Relaxed surfaces of Mg3In (P63/mmc)

Miller indices refer to the conventional cell with roughly a = 6.3 Å, c = 5.1 Å. A slab's termination, or an adsorbate's site, needn't be the most stable one. Unless it was free, the lattice is the bulk crystal's, which may come from another functional.

A (0001) slab (4 In and 12 Mg atoms), relaxed in RPBE:
16
Lattice="6.4275 0 0 -3.2137 5.5664 0 0 0 22.2768" pbc="T T F"
Mg 1.616 0.933 7.146
Mg 4.811 0.933 7.146
In 0 3.711 7.128
Mg 3.214 3.7 7.146
Mg 0 1.862 9.824
In 3.214 1.855 9.847
Mg -1.601 4.635 9.824
Mg 1.601 4.635 9.824
In 0 3.711 12.43
Mg 1.613 0.931 12.453
Mg 4.815 0.931 12.453
Mg 3.214 3.704 12.453
Mg 0 1.866 15.131
In 3.214 1.855 15.149
Mg -1.597 4.633 15.131
Mg 1.597 4.633 15.131

A (0001) slab with O added as an adsorbate (4 In, 12 Mg and 1 O atoms), relaxed in RPBE with the first 8 atoms held:
17
Lattice="6.4275 0 0 -3.2137 5.5664 0 0 0 22.2768" pbc="T T F"
Mg 1.616 0.933 5.896
Mg 4.811 0.933 5.896
In 0 3.711 5.878
Mg 3.214 3.7 5.896
Mg 0 1.862 8.574
In 3.214 1.855 8.597
Mg -1.601 4.635 8.574
Mg 1.601 4.635 8.574
In 0 3.711 11.233
Mg 1.595 0.921 11.303
Mg 4.832 0.921 11.303
Mg 3.214 3.724 11.303
In 3.214 1.855 13.787
Mg 0 1.873 14.122
Mg -1.592 4.63 14.122
Mg 1.592 4.63 14.122
O 0 3.711 14.715

A (0001) slab with O added as an adsorbate (4 In, 12 Mg and 1 O atoms), relaxed in RPBE with the first 8 atoms held:
17
Lattice="6.4275 0 0 -3.2137 5.5664 0 0 0 22.2768" pbc="T T F"
Mg 1.616 0.933 5.896
Mg 4.811 0.933 5.896
In 0 3.711 5.878
Mg 3.214 3.7 5.896
Mg 0 1.862 8.574
In 3.214 1.855 8.597
Mg -1.601 4.635 8.574
Mg 1.601 4.635 8.574
Mg 1.603 0.925 11.253
Mg 4.825 0.925 11.253
In 0 3.711 11.348
Mg 3.214 3.716 11.253
In 3.214 1.855 13.707
Mg 0 1.836 14.167
Mg -1.623 4.648 14.167
Mg 1.623 4.648 14.167
O 0 0 14.762
